Relaxed structures from a DFT study of these cases:
- Cl in place of one Ir atom 2.2 Å below the Ir(111) surface
- Cl in place of one Ir atom 4.4 Å below the Ir(111) surface

They can include metastable forms, forms that only their symmetry keeps from distorting, and reference structures, such as a clean host or a free molecule. Many lattices were held, and may come from another functional. Learned potentials proposed many of the starting structures, and made any amorphous part.

A slab (1 Cl and 53 Ir atoms), relaxed in rev-vdW-DF2 with the first 18 atoms held:
54
Lattice="8.1915 0 0 -4.0958 7.0941 0 0 0 24.6" pbc="T T F"
Ir 1.365 0.788 5.5
Ir 4.096 0.788 5.5
Ir 6.826 0.788 5.5
Ir 0 3.153 5.5
Ir 2.731 3.153 5.5
Ir 5.461 3.153 5.5
Ir -1.365 5.518 5.5
Ir 1.365 5.518 5.5
Ir 4.096 5.518 5.5
Ir 0 0 7.73
Ir 2.731 0 7.73
Ir 5.461 0 7.73
Ir -1.365 2.365 7.73
Ir 1.365 2.365 7.73
Ir 4.096 2.365 7.73
Ir -2.73 4.729 7.73
Ir 0 4.729 7.73
Ir 2.73 4.729 7.73
Ir 0.001 1.577 9.932
Ir 2.731 1.577 9.936
Ir 5.46 1.577 9.932
Ir 1.368 3.94 9.932
Ir 4.092 3.94 9.932
Ir -2.737 6.31 9.934
Ir 0.006 6.31 9.934
Ir 2.73 6.305 9.937
Ir -1.365 3.941 9.97
Ir -1.365 5.538 12.144
Ir 1.361 0.788 12.173
Ir 4.099 0.788 12.173
Ir 6.826 0.79 12.161
Ir 0.003 3.156 12.175
Ir 2.73 3.151 12.166
Ir 5.458 3.156 12.175
Ir 1.357 5.512 12.175
Ir 4.103 5.512 12.175
Ir 2.73 0.033 14.402
Ir 1.399 2.345 14.414
Ir 4.062 2.345 14.414
Ir -1.365 2.369 14.355
Ir 0.003 4.711 14.391
Ir 2.73 4.7 14.389
Ir 5.457 4.711 14.391
Ir -4.082 7.093 14.381
Ir 1.351 7.093 14.381
Ir -0.042 1.554 16.528
Ir 5.503 1.555 16.528
Ir -2.731 6.297 16.532
Ir 0 6.298 16.532
Ir -1.365 3.93 16.553
Ir 1.311 3.959 16.577
Ir 4.15 3.959 16.578
Ir 2.731 6.333 16.57
Cl 2.73 3.347 18.406

A slab (1 Cl and 53 Ir atoms), relaxed in rev-vdW-DF2 with the first 18 atoms held:
54
Lattice="8.1915 0 0 -4.0958 7.0941 0 0 0 24.6" pbc="T T F"
Ir 1.365 0.788 5.5
Ir 4.096 0.788 5.5
Ir 6.826 0.788 5.5
Ir 0 3.153 5.5
Ir 2.731 3.153 5.5
Ir 5.461 3.153 5.5
Ir -1.365 5.518 5.5
Ir 1.365 5.518 5.5
Ir 4.096 5.518 5.5
Ir 0 0 7.73
Ir 2.731 0 7.73
Ir 5.461 0 7.73
Ir -1.365 2.365 7.73
Ir 1.365 2.365 7.73
Ir 4.096 2.365 7.73
Ir -2.73 4.729 7.73
Ir 0 4.729 7.73
Ir 2.73 4.729 7.73
Ir 0.001 1.572 9.929
Ir 2.733 1.578 9.939
Ir 5.46 1.577 9.933
Ir 1.371 3.941 9.936
Ir 4.096 3.94 9.932
Ir -2.733 6.309 9.929
Ir 0.003 6.31 9.935
Ir 2.734 6.308 9.937
Ir -1.364 3.942 9.969
Ir 1.364 0.787 12.164
Ir 4.101 0.786 12.174
Ir 6.829 0.79 12.163
Ir 0.01 3.151 12.168
Ir 2.731 3.157 12.174
Ir 5.461 3.153 12.176
Ir -1.361 5.527 12.169
Ir 1.359 5.514 12.159
Ir 4.099 5.519 12.163
Ir 0.015 0.009 14.374
Ir 2.728 0.043 14.419
Ir 5.449 0.018 14.394
Ir 1.401 2.34 14.419
Ir 4.07 2.35 14.394
Ir 6.816 2.365 14.378
Ir -0.01 4.724 14.357
Ir 2.741 4.71 14.394
Ir 5.456 4.72 14.378
Ir -0.007 1.576 16.533
Ir -1.336 3.959 16.537
Ir 1.332 3.975 16.528
Ir -2.738 6.298 16.533
Ir 0.012 6.26 16.528
Ir 5.487 1.542 16.58
Ir 4.079 3.982 16.581
Ir 2.732 6.309 16.577
Cl 4.268 2.464 18.419

A slab (1 Cl and 53 Ir atoms), relaxed in rev-vdW-DF2 with the first 18 atoms held:
54
Lattice="8.1915 0 0 -4.0958 7.0941 0 0 0 24.6" pbc="T T F"
Ir 1.365 0.788 5.5
Ir 4.096 0.788 5.5
Ir 6.826 0.788 5.5
Ir 0 3.153 5.5
Ir 2.731 3.153 5.5
Ir 5.461 3.153 5.5
Ir -1.365 5.518 5.5
Ir 1.365 5.518 5.5
Ir 4.096 5.518 5.5
Ir 0 0 7.73
Ir 2.731 0 7.73
Ir 5.461 0 7.73
Ir -1.365 2.365 7.73
Ir 1.365 2.365 7.73
Ir 4.096 2.365 7.73
Ir -2.73 4.729 7.73
Ir 0 4.729 7.73
Ir 2.73 4.729 7.73
Ir -0.004 1.574 9.937
Ir 2.735 1.574 9.937
Ir 5.461 1.579 9.94
Ir -1.361 3.939 9.934
Ir 1.365 3.946 9.937
Ir 4.092 3.939 9.934
Ir -2.731 6.31 9.934
Ir -0.002 6.305 9.94
Ir 2.732 6.305 9.94
Ir 1.365 0.784 12.165
Ir 4.108 0.781 12.173
Ir 6.814 0.781 12.173
Ir 5.461 3.133 12.171
Ir -0.004 3.154 12.165
Ir 2.734 3.154 12.165
Ir -1.348 5.527 12.172
Ir 1.365 5.531 12.173
Ir 4.079 5.527 12.171
Ir 0.026 0.009 14.36
Ir 2.706 0.009 14.36
Ir -1.345 2.382 14.36
Ir 1.365 2.365 14.376
Ir 4.076 2.382 14.36
Ir -2.731 4.729 14.413
Ir -0.005 4.703 14.36
Ir 2.735 4.703 14.36
Cl 5.461 -0.001 15.114
Ir -0.038 1.555 16.553
Ir 2.768 1.555 16.553
Ir -1.318 3.914 16.588
Ir 4.048 3.913 16.588
Ir 1.365 3.984 16.553
Ir -2.73 6.361 16.588
Ir 5.461 1.743 16.653
Ir -0.144 6.222 16.653
Ir 2.875 6.222 16.653

A slab (1 Cl and 53 Ir atoms), relaxed in rev-vdW-DF2 with the first 18 atoms held:
54
Lattice="8.1915 0 0 -4.0958 7.0941 0 0 0 24.6" pbc="T T F"
Ir 1.365 0.788 5.5
Ir 4.096 0.788 5.5
Ir 6.826 0.788 5.5
Ir 0 3.153 5.5
Ir 2.731 3.153 5.5
Ir 5.461 3.153 5.5
Ir -1.365 5.518 5.5
Ir 1.365 5.518 5.5
Ir 4.096 5.518 5.5
Ir 0 0 7.73
Ir 2.731 0 7.73
Ir 5.461 0 7.73
Ir -1.365 2.365 7.73
Ir 1.365 2.365 7.73
Ir 4.096 2.365 7.73
Ir -2.73 4.729 7.73
Ir 0 4.729 7.73
Ir 2.73 4.729 7.73
Ir -0.006 1.573 9.934
Ir 2.737 1.572 9.934
Ir 5.461 1.581 9.934
Ir -1.369 3.943 9.941
Ir 1.366 3.948 9.934
Ir 4.1 3.943 9.941
Ir -2.73 6.301 9.941
Ir -0.004 6.303 9.934
Ir 2.735 6.303 9.934
Ir 1.366 0.782 12.172
Ir 4.028 0.827 12.154
Ir 6.895 0.828 12.155
Ir -0.003 3.155 12.171
Ir 2.736 3.155 12.172
Ir 5.462 3.152 12.19
Ir 1.366 5.439 12.155
Ir -1.364 5.517 12.19
Ir 4.096 5.517 12.19
Cl 5.462 0 13.86
Ir -1.347 2.396 14.438
Ir 1.367 2.364 14.39
Ir 4.081 2.395 14.437
Ir -2.73 4.729 14.414
Ir -0.017 4.698 14.438
Ir 2.75 4.698 14.438
Ir -4.059 7.093 14.438
Ir -1.399 7.091 14.437
Ir -0.036 1.553 16.592
Ir 2.773 1.551 16.592
Ir 5.463 1.557 16.567
Ir -1.353 3.934 16.606
Ir 4.086 3.933 16.606
Ir 1.366 3.984 16.593
Ir -2.73 6.316 16.606
Ir 0.02 6.315 16.567
Ir 2.714 6.315 16.567

A slab (1 Cl and 53 Ir atoms), relaxed in rev-vdW-DF2 with the first 18 atoms held:
54
Lattice="8.1915 0 0 -4.0958 7.0941 0 0 0 24.6" pbc="T T F"
Ir 1.365 0.788 5.5
Ir 4.096 0.788 5.5
Ir 6.826 0.788 5.5
Ir 0 3.153 5.5
Ir 2.731 3.153 5.5
Ir 5.461 3.153 5.5
Ir -1.365 5.518 5.5
Ir 1.365 5.518 5.5
Ir 4.096 5.518 5.5
Ir 0 0 7.73
Ir 2.731 0 7.73
Ir 5.461 0 7.73
Ir -1.365 2.365 7.73
Ir 1.365 2.365 7.73
Ir 4.096 2.365 7.73
Ir -2.73 4.729 7.73
Ir 0 4.729 7.73
Ir 2.73 4.729 7.73
Ir -0.01 1.584 9.941
Ir 5.454 1.581 9.943
Ir -1.35 3.904 9.916
Ir -2.731 6.306 9.876
Ir 0.04 6.311 9.915
Ir 2.72 6.311 9.941
Ir 2.732 1.572 9.95
Ir 1.356 3.946 9.957
Ir 4.1 3.942 9.951
Cl -1.839 5.794 12.04
Ir 4.121 0.815 12.191
Ir 6.806 0.8 12.198
Ir 1.338 0.878 12.211
Ir 5.45 3.118 12.192
Ir -0.02 3.18 12.192
Ir 2.71 3.164 12.192
Ir 1.333 5.521 12.192
Ir 4.005 5.495 12.211
Ir 8.186 0.003 14.422
Ir -1.374 2.388 14.402
Ir 1.345 2.386 14.426
Ir 4.078 2.374 14.418
Ir -0.021 4.741 14.433
Ir 2.702 4.736 14.426
Ir 1.341 7.09 14.402
Ir 2.731 0.016 14.487
Ir 5.447 4.72 14.488
Ir -0.02 1.582 16.603
Ir 2.717 1.614 16.62
Ir 5.45 1.583 16.591
Ir -1.366 3.947 16.617
Ir 1.366 3.941 16.624
Ir 4.056 3.933 16.62
Ir -2.753 6.319 16.621
Ir -0.005 6.303 16.617
Ir 2.716 6.321 16.603

A slab (1 Cl and 53 Ir atoms), relaxed in rev-vdW-DF2 with the first 18 atoms held:
54
Lattice="8.1915 0 0 -4.0958 7.0941 0 0 0 24.6" pbc="T T F"
Ir 1.365 0.788 5.5
Ir 4.096 0.788 5.5
Ir 6.826 0.788 5.5
Ir 0 3.153 5.5
Ir 2.731 3.153 5.5
Ir 5.461 3.153 5.5
Ir -1.365 5.518 5.5
Ir 1.365 5.518 5.5
Ir 4.096 5.518 5.5
Ir 0 0 7.73
Ir 2.731 0 7.73
Ir 5.461 0 7.73
Ir -1.365 2.365 7.73
Ir 1.365 2.365 7.73
Ir 4.096 2.365 7.73
Ir -2.73 4.729 7.73
Ir 0 4.729 7.73
Ir 2.73 4.729 7.73
Ir -0.003 1.589 9.935
Ir 2.731 1.568 9.942
Ir 5.464 1.589 9.935
Ir -1.365 3.934 9.931
Ir -2.755 6.304 9.897
Ir 0.024 6.304 9.897
Ir 2.73 6.309 9.946
Ir 1.349 3.946 9.953
Ir 4.112 3.946 9.953
Ir 1.304 0.838 12.168
Ir 4.157 0.84 12.168
Ir 6.826 0.793 12.195
Ir -0.009 3.163 12.185
Ir 2.73 3.159 12.184
Ir 5.47 3.165 12.186
Ir 1.399 5.485 12.189
Ir 4.062 5.486 12.189
Cl -1.361 6.041 12.274
Ir -1.366 2.367 14.395
Ir 1.363 2.362 14.417
Ir 4.097 2.363 14.417
Ir 2.73 4.718 14.419
Ir 1.359 7.072 14.406
Ir 4.1 7.072 14.406
Ir 2.73 0.006 14.513
Ir 0.012 4.692 14.461
Ir 5.449 4.692 14.461
Ir -0.003 1.562 16.593
Ir 2.731 1.577 16.621
Ir 5.463 1.562 16.593
Ir -1.366 3.923 16.615
Ir 1.386 3.915 16.621
Ir 4.072 3.916 16.622
Ir -2.753 6.286 16.619
Ir 0.022 6.286 16.619
Ir 2.73 6.297 16.602
